Relaxed structures from a DFT study of Ni5P4 (P63mc)

They can include metastable forms and reference structures, such as a clean host or a free molecule. Learned potentials proposed many of the starting structures, and made any amorphous part.

A crystal (Ni5P4), relaxed in rev-vdW-DF2:
{"group": "P6_3mc", "cell": {"a": 6.774, "c": 10.981}, "sites": [["Ni", "2a", 0, 0, 0.1999], ["Ni", "6c", 0.074, 0.537, 0.5891], ["Ni", "6c", 0.0809, 0.5404, 0.8797], ["Ni", "6c", 0.2073, 0.4146, 0.2376], ["P", "2a", 0, 0, 0.0007], ["P", "2b", "1/3", "2/3", 0.0587], ["P", "6c", 0.1793, 0.3585, 0.4422], ["P", "6c", 0.1817, 0.3635, 0.7315]]}
